Relaxed surfaces of La3Ba5Sb6 (P21)

Miller indices refer to the conventional cell with roughly a = 10.2 Å, b = 10.2 Å, c = 10.2 Å, beta = 89.5°. A slab's termination, or an adsorbate's site, needn't be the most stable one. Unless it was free, the lattice is the bulk crystal's, which may come from another functional.

A (001) slab with Ba8Sb4 beyond the crystal's formula (Ba18La6Sb16), relaxed in r2SCAN+rVV10:
40
Lattice="10.0968 0 0 0 10.1674 0 0 0 29.6901" pbc="T T F"
Ba 5.849 5.569 7.846
Ba 3.733 9.505 7.877
Sb 4.9 2.39 8.685
Ba 8.135 1.8 9.112
Ba 1.725 3.31 9.077
Sb 8.761 5.083 9.555
Sb 1.106 0.084 9.961
Ba 8.161 8.36 10.446
Ba 1.568 6.914 10.576
Sb 4.875 7.772 10.932
La 4.197 0.723 11.589
Ba 5.577 4.441 11.605
Sb 7.367 1.155 12.375
Sb 2.335 3.643 12.425
Ba 9.108 4.386 12.986
La 0.469 0.733 13.088
Sb 9.725 7.737 13.639
Ba 2.975 6.956 14.1
La 6.607 8.377 14.131
Sb 3.499 0.149 14.718
Sb 6.048 5.233 14.972
Ba 6.572 1.872 15.59
La 2.94 3.293 15.559
Sb 9.919 2.653 16.051
La 9.078 5.816 16.603
Ba 0.439 9.47 16.704
Sb 2.18 6.239 17.315
Sb 7.212 8.726 17.265
La 5.35 5.806 18.101
Ba 3.97 9.524 18.085
Sb 4.672 2.688 18.758
Ba 7.979 1.83 19.115
Ba 1.386 3.276 19.244
Sb 8.441 5.168 19.729
Sb 0.786 0 20.135
Ba 1.412 6.884 20.578
Ba 7.822 8.393 20.613
Sb 4.647 7.473 21.005
Ba 3.698 0.485 21.844
Ba 5.815 4.421 21.814

A (001) slab with Ba14Sb2 beyond the crystal's formula (Ba34La12Sb26), relaxed in r2SCAN+rVV10:
72
Lattice="10.1674 0 0 0 20.1936 0 0 0 32.3627" pbc="T T F"
Ba 7.675 0.319 8.545
Ba 8.826 5.906 9.544
Ba 8.982 16.255 9.514
Ba 1.914 2.238 10.248
Ba 3.075 7.522 10.222
Ba 3.274 18.376 10.27
Ba 2.272 11.645 10.473
Sb 5.183 1.176 10.761
Sb 10.166 19.205 11.031
Sb 0.08 8.851 11.148
Ba 8.576 12.059 11.672
Ba 8.394 2.101 11.961
Ba 6.823 8.563 11.991
Ba 6.917 18.592 12.19
Sb 7.874 15.27 12.608
Sb 7.837 5.327 12.731
Ba 4.586 4.427 12.81
Ba 4.569 14.608 12.836
La 0.755 5.934 13.091
La 0.772 15.969 13.072
Sb 1.331 12.785 13.539
Sb 1.302 2.738 13.589
Sb 3.666 7.706 13.647
Sb 3.599 17.803 13.61
Ba 4.441 0.936 14.272
La 0.813 9.587 14.287
La 0.777 19.73 14.306
Ba 4.476 11.035 14.469
Sb 7.853 10.474 14.878
Sb 7.806 0.379 15.081
La 8.415 13.562 15.502
La 8.428 3.514 15.574
Ba 6.989 7.17 15.56
Ba 7.053 17.213 15.575
Sb 0.212 16.733 16.108
Sb 0.196 6.63 16.16
Sb 5.279 14.114 16.202
Sb 5.295 4.011 16.255
Ba 1.969 3.53 16.788
Ba 1.905 13.573 16.803
La 3.344 17.229 16.788
La 3.331 7.181 16.86
Sb 2.722 0.171 17.282
Sb 2.769 10.269 17.485
Ba 9.56 9.708 17.894
La 5.861 1.014 18.057
La 5.897 11.156 18.076
Ba 9.525 19.807 18.091
Sb 8.75 13.037 18.716
Sb 8.683 2.94 18.752
Sb 6.414 7.958 18.824
Sb 6.385 18.005 18.773
La 5.855 4.774 19.291
La 5.839 14.809 19.271
Ba 9.652 6.135 19.527
Sb 2.753 15.417 19.632
Ba 9.669 16.316 19.553
Sb 2.79 5.473 19.755
Ba 1.834 2.152 20.173
Ba 1.739 12.181 20.371
Ba 3.31 18.643 20.402
Ba 3.493 8.685 20.691
Sb 5.163 11.893 21.215
Sb 5.082 1.538 21.332
Sb 0.099 19.567 21.602
Ba 7.356 9.098 21.889
Ba 8.358 2.367 22.093
Ba 8.159 13.221 22.141
Ba 6.998 18.505 22.115
Ba 3.898 4.488 22.849
Ba 3.742 14.837 22.818
Ba 2.591 0.231 23.818

A (001) slab with Ba6 beyond the crystal's formula (Ba16La6Sb12), relaxed in r2SCAN+rVV10:
34
Lattice="10.0968 0 0 0 10.1674 0 0 0 29.6383" pbc="T T F"
Ba 3.977 8.839 8.168
Ba 2.497 3.076 8.878
Ba 8.402 2.158 9.11
Sb 1.204 0.048 9.789
Ba 8.105 8.47 10.315
Ba 1.55 6.796 10.673
Sb 4.883 7.778 11.264
Ba 5.612 4.506 11.566
La 4.229 0.696 11.686
Sb 7.416 1.237 12.226
Sb 2.38 3.605 12.29
La 0.524 0.745 12.922
Ba 9.159 4.391 13.117
Sb 9.715 7.776 13.514
La 6.616 8.342 14.138
Ba 2.957 6.941 14.165
Sb 3.462 0.136 14.728
Sb 6.085 5.22 14.91
Ba 6.59 1.857 15.474
La 2.931 3.259 15.5
Sb 9.929 2.692 16.124
Ba 0.388 9.475 16.521
La 9.023 5.828 16.717
Sb 7.167 8.689 17.348
Sb 2.131 6.321 17.412
La 5.318 5.779 17.952
Ba 3.935 9.589 18.073
Sb 4.664 2.694 18.375
Ba 7.997 1.713 18.965
Ba 1.442 3.386 19.323
Sb 8.343 5.132 19.85
Ba 1.145 7.241 20.528
Ba 7.05 8.16 20.76
Ba 5.57 3.755 21.471

A (001) slab with Ba7La3Sb4 beyond the crystal's formula (Ba42La24Sb46), relaxed in r2SCAN+rVV10:
112
Lattice="10.0968 0 0 0 20.3349 0 0 0 37.4637" pbc="T T F"
Ba 10.005 2.742 8.451
Sb 1.344 20.136 8.927
Ba 8.038 8.672 9.165
Ba 1.91 16.859 9.186
Ba 8.203 18.859 9.195
Ba 1.715 6.918 9.38
Sb 4.916 7.825 10.07
Sb 5.027 17.87 10.098
Ba 5.553 4.518 10.318
La 4.095 0.584 10.422
Ba 5.596 14.577 10.46
La 4.182 10.856 10.691
Sb 7.424 1.478 10.784
Sb 2.278 3.599 10.986
Sb 7.362 11.452 11.058
Sb 2.379 13.672 11.068
Ba 9.188 14.52 11.776
La 0.46 0.672 11.948
Ba 9.123 4.521 11.955
La 0.477 10.953 12.04
Sb 9.753 7.839 12.306
Sb 9.723 17.852 12.373
Ba 2.951 6.996 12.944
La 6.653 8.341 12.937
Ba 2.94 17.097 12.929
La 6.627 18.411 12.936
Sb 3.513 0.119 13.508
Sb 6.024 5.193 13.718
Sb 3.495 10.313 13.659
Sb 6.051 15.316 13.787
Ba 6.61 1.808 14.225
La 2.943 3.295 14.282
Ba 6.622 11.976 14.413
La 2.983 13.487 14.39
Sb 9.93 2.601 14.8
Sb 9.955 12.797 14.79
La 9.072 5.749 15.442
La 9.097 15.918 15.446
Ba 0.44 19.603 15.532
Ba 0.42 9.435 15.565
Sb 2.178 6.227 16.141
Sb 7.211 8.657 16.078
Sb 7.219 18.824 16.061
Sb 2.199 16.411 16.175
La 5.365 5.782 16.81
La 5.383 15.946 16.873
Ba 3.99 19.635 16.908
Ba 3.979 9.458 16.974
Sb 4.644 2.64 17.277
Sb 4.638 12.808 17.408
Ba 7.902 1.741 17.961
Ba 1.382 3.255 18.012
Ba 7.904 11.915 18.043
Ba 1.373 13.437 18.068
Sb 8.314 5.086 18.49
Sb 8.325 15.248 18.513
Sb 0.965 20.33 18.945
Sb 0.94 10.172 18.983
Ba 1.357 6.824 19.433
Ba 7.888 8.345 19.428
Ba 7.9 18.514 19.424
Ba 1.38 17 19.493
Sb 4.623 7.726 20.099
Sb 4.639 17.885 20.144
Ba 5.283 4.369 20.465
La 3.906 0.681 20.622
La 3.887 10.873 20.628
Ba 5.289 14.552 20.582
Sb 7.092 1.145 21.285
Sb 7.072 11.323 21.328
Sb 2.058 3.566 21.367
Sb 2.055 13.746 21.427
Ba 8.846 4.345 21.893
Ba 8.837 14.524 21.943
La 0.2 0.663 21.992
La 0.173 10.835 22.053
Sb 9.441 17.856 22.648
Sb 9.41 7.708 22.691
Ba 2.645 6.894 23.063
La 6.284 8.402 23.097
Ba 2.665 17.053 23.227
La 6.333 18.542 23.162
Sb 3.253 0.104 23.718
Sb 3.214 10.234 23.708
Sb 5.772 5.219 23.796
Sb 5.762 15.376 23.966
Ba 6.326 1.901 24.494
La 2.622 3.249 24.508
Ba 6.324 12.019 24.562
La 2.638 13.335 24.554
Sb 9.618 2.75 25.141
Sb 9.641 12.765 25.111
La 8.794 5.861 25.43
La 8.813 15.924 25.517
Ba 0.155 19.769 25.492
Ba 0.079 9.43 25.711
Sb 1.906 6.362 26.417
Sb 6.888 8.579 26.416
Sb 7 18.853 26.462
Sb 1.85 16.721 26.666
La 5.086 5.762 26.765
Ba 3.674 9.494 27.032
La 5.18 15.839 27.051
Ba 3.723 19.761 27.122
Sb 4.357 2.729 27.371
Sb 4.244 12.791 27.388
Ba 7.557 1.832 28.066
Ba 1.237 3.565 28.287
Ba 7.366 11.783 28.291
Ba 1.069 13.784 28.289
Sb 7.931 15.062 28.544
Ba 9.37 18.004 29.004

A (001) slab with Ba6La2Sb4 beyond the crystal's formula (Ba16La8Sb16), relaxed in r2SCAN+rVV10:
40
Lattice="10.0968 0 0 0 10.1674 0 0 0 29.7377" pbc="T T F"
Ba 0.88 0.718 7.848
Ba 8.7 4.613 7.794
Sb 9.562 7.793 8.658
Ba 2.774 6.881 8.915
La 6.522 8.231 9.4
Sb 3.78 0.081 9.558
Sb 5.873 5.153 9.819
Ba 6.654 1.852 10.591
Sb 9.985 2.728 10.606
La 3.083 3.25 10.678
La 9.135 5.771 11.54
Ba 0.456 9.538 11.611
Sb 2.213 6.247 12.195
Sb 7.265 8.692 12.344
La 5.396 5.782 13.011
Ba 3.975 9.432 13.044
Sb 4.642 2.623 13.543
Ba 1.322 3.225 14.098
Ba 7.876 1.71 14.286
Sb 8.332 5.067 14.629
Sb 0.94 10.15 15.109
Ba 1.396 6.793 15.452
Ba 7.95 8.309 15.64
Sb 4.63 7.706 16.194
La 3.877 0.698 16.726
Ba 5.298 4.348 16.694
Sb 2.008 3.608 17.394
Sb 7.059 1.163 17.543
Ba 8.817 4.454 18.127
La 0.137 0.687 18.198
Ba 2.618 6.936 19.147
Sb 9.383 7.812 19.131
La 6.189 8.333 19.06
Sb 3.399 0.07 19.919
Sb 5.493 5.165 20.18
La 2.75 3.147 20.337
Ba 6.498 1.797 20.823
Sb 9.807 2.709 21.08
Ba 8.392 5.802 21.889
Ba 0.572 9.697 21.944

A (001) slab with Ba7La3Sb4 beyond the crystal's formula (Ba22La12Sb22), relaxed in r2SCAN+rVV10:
56
Lattice="10.0968 0 0 0 10.1674 0 0 0 37.4637" pbc="T T F"
Ba 10.07 2.437 8.536
Ba 7.994 8.544 9.206
Ba 1.643 7.038 9.338
Sb 4.842 7.822 10.087
Ba 5.536 4.516 10.317
La 4.18 0.705 10.625
Sb 7.446 1.403 10.82
Sb 2.268 3.502 10.964
Ba 9.125 4.481 11.929
La 0.497 0.736 12.071
Sb 9.725 7.791 12.323
Ba 2.926 6.973 12.956
La 6.612 8.304 12.955
Sb 3.529 0.136 13.606
Sb 6.011 5.182 13.718
Ba 6.636 1.824 14.281
La 2.984 3.318 14.322
Sb 9.956 2.62 14.816
La 9.087 5.756 15.443
Ba 0.43 9.438 15.563
Sb 7.216 8.666 16.066
Sb 2.186 6.242 16.17
La 5.371 5.784 16.816
Ba 3.993 9.469 16.961
Sb 4.646 2.648 17.319
Ba 7.907 1.754 17.99
Ba 1.383 3.27 18.037
Sb 8.316 5.092 18.494
Sb 0.956 0.009 18.97
Ba 7.889 8.353 19.427
Ba 1.365 6.837 19.473
Sb 4.626 7.732 20.145
Ba 5.279 4.386 20.502
La 3.901 0.7 20.648
Sb 7.086 1.158 21.294
Sb 2.056 3.582 21.398
Ba 8.842 4.355 21.9
La 0.185 0.673 22.021
Sb 9.413 7.704 22.647
La 6.288 8.402 23.142
Ba 2.636 6.907 23.183
Sb 3.262 0.098 23.746
Sb 5.743 5.22 23.858
Ba 6.346 1.889 24.508
La 2.66 3.22 24.508
Sb 9.644 2.708 25.141
La 8.775 5.82 25.393
Ba 0.147 9.565 25.535
Sb 7.004 8.586 26.5
Sb 1.826 6.487 26.644
La 5.092 5.788 26.839
Ba 3.736 9.6 27.147
Sb 4.43 2.738 27.377
Ba 7.629 1.955 28.125
Ba 1.278 3.461 28.257
Ba 9.299 7.52 28.928

A (001) slab with Ba5La3Sb4 beyond the crystal's formula (Ba20La12Sb22), relaxed in r2SCAN+rVV10:
54
Lattice="10.0968 0 0 0 10.1674 0 0 0 34.8036" pbc="T T F"
Ba 8.047 8.75 7.806
Ba 1.769 6.636 7.993
Sb 4.913 7.772 8.708
Ba 5.564 4.449 9.079
La 4.166 0.642 9.342
Sb 7.341 1.291 9.718
Sb 2.352 3.464 9.703
Ba 9.159 4.352 10.451
La 0.454 0.734 10.722
Sb 9.773 7.722 10.897
Ba 2.966 6.97 11.609
La 6.69 8.298 11.569
Sb 3.484 0.124 12.311
Sb 6.062 5.167 12.403
La 2.973 3.314 13.018
Ba 6.615 1.807 13.063
Sb 9.952 2.621 13.442
La 9.094 5.753 14.087
Ba 0.438 9.434 14.232
Sb 7.226 8.651 14.721
Sb 2.195 6.235 14.823
La 5.388 5.779 15.488
Ba 3.997 9.454 15.64
Sb 4.639 2.642 16.024
Ba 7.906 1.745 16.691
Ba 1.377 3.262 16.712
Sb 8.328 5.087 17.153
Sb 0.945 0.003 17.651
Ba 1.366 6.829 18.112
Ba 7.895 8.345 18.091
Sb 4.633 7.725 18.78
Ba 5.275 4.37 19.163
La 3.884 0.695 19.315
Sb 7.078 1.151 19.981
Sb 2.046 3.567 20.083
Ba 8.834 4.351 20.572
La 0.178 0.669 20.716
Sb 9.417 7.704 21.361
Ba 2.658 6.89 21.74
La 6.299 8.398 21.786
Sb 3.21 0.083 22.401
Sb 5.788 5.208 22.492
Ba 6.306 1.886 23.195
La 2.582 3.214 23.235
Sb 9.596 2.638 23.907
La 8.818 5.817 24.082
Ba 0.113 9.435 24.353
Sb 1.931 6.374 25.086
Sb 6.92 8.548 25.1
La 5.106 5.725 25.461
Ba 3.708 9.532 25.724
Sb 4.36 2.688 26.095
Ba 7.503 1.552 26.81
Ba 1.225 3.666 26.997

A (001) slab with Ba8Sb2 beyond the crystal's formula (Ba18La6Sb14), relaxed in r2SCAN+rVV10:
38
Lattice="10.0968 0 0 0 10.1674 0 0 0 32.3627" pbc="T T F"
Ba 9.891 7.758 8.549
Ba 4.172 8.918 9.515
Ba 7.96 1.967 10.201
Ba 1.891 3.307 10.262
Sb 8.934 5.244 10.732
Sb 1.064 0.04 11.043
Ba 8.03 8.474 11.924
Ba 1.59 6.955 12.198
Ba 5.644 4.638 12.704
Sb 4.823 7.922 12.726
La 4.138 0.82 13.08
Sb 7.343 1.378 13.532
Sb 2.399 3.672 13.623
La 0.448 0.846 14.31
Ba 9.147 4.512 14.254
Sb 9.721 7.877 15.084
Ba 2.963 7.104 15.616
La 6.605 8.5 15.571
Sb 3.458 0.278 16.167
Sb 6.089 5.361 16.195
Ba 6.584 2.02 16.746
La 2.942 3.416 16.791
Sb 9.923 2.794 17.279
La 9.099 5.93 18.052
Ba 0.4 9.596 18.109
Sb 7.148 8.756 18.739
Sb 2.205 6.461 18.831
La 5.409 5.904 19.283
Sb 4.724 2.839 19.636
Ba 3.903 9.722 19.658
Ba 7.957 1.871 20.164
Ba 1.517 3.39 20.438
Sb 8.483 5.123 21.32
Sb 0.613 0.161 21.63
Ba 7.656 8.391 22.101
Ba 1.587 7.051 22.162
Ba 5.375 3.835 22.848
Ba 9.753 2.674 23.814

A (001) slab with Ba15La3Sb4 beyond the crystal's formula (Ba50La24Sb46), relaxed in r2SCAN+rVV10:
120
Lattice="10.1674 0 0 0 20.1936 0 0 0 39.8051" pbc="T T F"
Ba 8.705 16.254 8.126
Ba 2.24 12.973 8.819
Ba 3.049 17.532 8.843
Ba 2.416 1.319 9.289
Ba 2.014 8.586 9.317
Sb 0.036 18.961 9.813
Ba 8.512 12.151 10.248
Ba 8.536 2.02 10.279
Ba 6.87 8.354 10.451
Ba 6.778 18.67 10.669
Sb 7.775 15.323 11.249
Sb 7.763 5.194 11.263
Ba 4.446 4.588 11.558
La 0.702 16.016 11.62
Ba 4.523 14.646 11.65
La 0.656 5.82 11.801
Sb 1.251 12.785 12.14
Sb 1.266 2.676 12.215
Sb 3.527 7.788 12.277
Sb 3.606 17.883 12.274
Ba 4.368 11.071 12.911
La 0.743 19.673 12.984
Ba 4.432 0.994 13.099
La 0.707 9.611 13.16
Sb 7.721 10.434 13.424
Sb 7.778 0.362 13.534
La 8.344 13.537 14.041
La 8.313 3.454 14.106
Ba 6.956 7.15 14.128
Ba 6.979 17.227 14.143
Sb 0.161 16.705 14.709
Sb 0.14 6.612 14.793
Sb 5.183 4.07 14.946
Sb 5.209 14.115 14.96
La 3.303 7.136 15.536
Ba 1.827 13.582 15.483
La 3.287 17.247 15.483
Ba 1.825 3.493 15.556
Sb 2.638 0.163 15.987
Sb 2.65 10.253 15.957
La 5.785 1.018 16.62
La 5.776 11.111 16.586
Ba 9.471 9.668 16.71
Ba 9.479 19.768 16.677
Sb 8.681 2.886 17.243
Sb 8.688 12.977 17.197
Sb 6.261 7.915 17.347
Sb 6.259 18.009 17.337
La 5.796 4.728 18.041
La 5.8 14.818 18.027
Ba 9.478 6.12 18.125
Ba 9.496 16.214 18.068
Sb 2.659 15.551 18.525
Sb 2.656 5.459 18.57
Ba 1.775 2.181 19.183
Ba 3.297 8.724 19.23
Ba 1.782 12.284 19.154
Ba 3.292 18.811 19.206
Sb 5.109 1.778 19.682
Sb 5.116 11.865 19.665
Sb 0.032 9.153 20.14
Sb 0.025 19.24 20.123
Ba 8.376 2.207 20.599
Ba 8.381 12.295 20.575
Ba 6.858 18.837 20.622
Ba 6.865 8.734 20.651
Sb 7.74 15.559 21.235
Sb 7.743 5.467 21.28
Ba 4.412 4.805 21.737
Ba 4.395 14.898 21.68
La 0.716 6.201 21.778
La 0.713 16.291 21.764
Sb 1.175 3.009 22.468
Sb 1.177 13.104 22.458
Sb 3.604 8.041 22.608
Sb 3.597 18.133 22.562
Ba 4.396 1.25 23.128
Ba 4.387 11.351 23.095
La 0.692 9.908 23.219
La 0.701 20 23.185
Sb 7.721 0.661 23.818
Sb 7.733 10.765 23.848
Ba 6.909 17.525 24.25
La 8.371 3.771 24.322
Ba 6.911 7.437 24.322
La 8.387 13.882 24.269
Sb 0.125 6.903 24.845
Sb 0.099 16.949 24.859
Sb 5.224 14.406 25.012
Sb 5.244 4.314 25.096
Ba 1.895 3.791 25.662
Ba 1.872 13.868 25.677
La 3.229 17.564 25.699
La 3.261 7.481 25.764
Sb 2.695 0.463 26.271
Sb 2.638 10.584 26.381
La 5.791 11.407 26.645
Ba 9.516 20.024 26.706
La 5.827 1.346 26.821
Ba 9.452 9.947 26.894
Sb 8.69 3.136 27.532
Sb 8.611 13.231 27.528
Sb 6.349 18.342 27.59
Sb 6.335 8.233 27.665
La 5.74 15.199 28.004
La 5.786 5.002 28.185
Ba 9.607 6.372 28.155
Ba 9.53 16.43 28.247
Sb 2.679 15.825 28.542
Sb 2.691 5.695 28.556
Ba 1.695 2.349 29.136
Ba 1.787 12.664 29.354
Ba 3.452 18.998 29.526
Ba 3.429 8.867 29.557
Sb 5.12 2.058 29.992
Ba 7.098 12.432 30.488
Ba 7.5 19.699 30.516
Ba 8.133 3.486 30.962
Ba 7.324 8.045 30.986
Ba 3.622 4.765 31.679

A (001) slab with Ba14 beyond the crystal's formula (Ba34La12Sb24), relaxed in r2SCAN+rVV10:
70
Lattice="10.1674 0 0 0 20.1936 0 0 0 32.3627" pbc="T T F"
Ba 8.884 20.119 8.208
Ba 9.017 16.011 9.457
Ba 8.929 5.859 9.568
Ba 3.098 17.921 10.123
Ba 3.075 7.546 10.267
Ba 2.125 1.947 10.412
Ba 2.158 11.717 10.446
Sb 0.052 8.826 11.155
Sb 0.025 19.001 11.172
Ba 8.483 12.042 11.665
Ba 8.463 2.041 11.853
Ba 6.826 8.51 12.014
Ba 6.833 18.598 12.001
Sb 7.79 15.282 12.576
Sb 7.794 5.249 12.712
Ba 4.496 14.608 12.839
Ba 4.522 4.497 12.968
La 0.71 15.977 13.01
La 0.706 5.894 13.124
Sb 1.249 12.775 13.539
Sb 1.272 2.711 13.63
Sb 3.61 17.839 13.573
Sb 3.618 7.718 13.683
La 0.759 9.576 14.292
La 0.774 19.683 14.288
Ba 4.404 0.938 14.457
Ba 4.414 11.038 14.454
Sb 7.782 0.378 14.936
Sb 7.79 10.466 14.883
La 8.354 13.573 15.463
Ba 6.967 17.239 15.48
La 8.361 3.487 15.58
Ba 6.951 7.15 15.575
Sb 0.153 16.726 16.051
Sb 0.145 6.631 16.169
Sb 5.228 14.112 16.194
Sb 5.237 4.017 16.312
Ba 1.868 13.593 16.787
La 3.277 17.256 16.782
Ba 1.883 3.504 16.882
La 3.27 7.17 16.899
Sb 2.699 0.172 17.427
Sb 2.707 10.278 17.48
Ba 9.498 9.706 17.909
Ba 9.488 19.805 17.906
La 5.858 1.06 18.075
La 5.842 11.167 18.071
Sb 8.702 13.026 18.679
Sb 6.356 18.032 18.733
Sb 8.694 2.904 18.789
Sb 6.333 7.969 18.824
La 5.789 14.849 19.238
La 5.794 4.766 19.352
Ba 9.606 16.246 19.394
Ba 9.58 6.135 19.524
Sb 2.71 15.494 19.651
Sb 2.706 5.462 19.787
Ba 1.742 12.233 20.349
Ba 1.749 2.146 20.362
Ba 3.379 18.702 20.51
Ba 3.399 8.702 20.698
Sb 5.109 1.742 21.191
Sb 5.136 11.917 21.208
Ba 7.242 9.026 21.916
Ba 7.209 18.796 21.951
Ba 8.159 13.198 22.096
Ba 8.182 2.822 22.24
Ba 3.845 14.884 22.795
Ba 3.933 4.733 22.905
Ba 3.8 0.625 24.155

A (001) slab with Ba3La3Sb4 beyond the crystal's formula (Ba18La12Sb22), relaxed in r2SCAN+rVV10:
52
Lattice="10.0968 0 0 0 10.1674 0 0 0 34.8036" pbc="T T F"
Ba 8.288 8.837 8.059
Sb 5.177 7.835 8.681
Ba 5.399 4.479 9.053
La 4.357 0.645 9.372
Sb 7.456 1.503 9.627
Sb 2.356 3.252 9.761
Ba 9.266 4.426 10.434
La 0.493 0.817 10.875
Sb 9.624 7.822 11.086
Ba 2.808 6.922 11.221
La 6.517 8.203 11.705
Sb 3.53 0.012 12.287
Sb 5.99 5.111 12.384
Ba 6.638 1.787 13.033
La 3.001 3.274 13.036
Sb 9.934 2.622 13.477
La 9.078 5.74 14.103
Ba 0.433 9.39 14.257
Sb 2.198 6.216 14.689
Sb 7.217 8.637 14.791
La 5.353 5.75 15.472
Ba 3.985 9.42 15.631
Sb 4.651 2.601 16.032
Ba 1.381 3.234 16.681
Ba 7.893 1.71 16.758
Sb 8.323 5.064 17.152
Sb 0.949 10.148 17.652
Ba 1.38 6.793 18.046
Ba 7.891 8.318 18.123
Sb 4.622 7.685 18.772
Ba 5.287 4.336 19.173
La 3.92 0.666 19.331
Sb 2.055 3.553 20.012
Sb 7.074 1.132 20.115
Ba 8.84 4.306 20.547
La 0.195 0.656 20.701
Sb 9.435 7.705 21.327
Ba 2.634 6.871 21.771
La 6.272 8.358 21.768
Sb 3.282 0.028 22.42
Sb 5.742 5.096 22.516
La 2.755 3.119 23.098
Ba 6.464 1.838 23.582
Sb 9.745 2.738 23.718
La 8.779 5.9 23.929
Ba 0.007 9.51 24.37
Sb 6.916 8.336 25.043
Sb 1.816 6.587 25.176
La 4.915 5.728 25.431
Ba 3.873 9.563 25.75
Sb 4.095 2.752 26.122
Ba 0.985 3.753 26.745
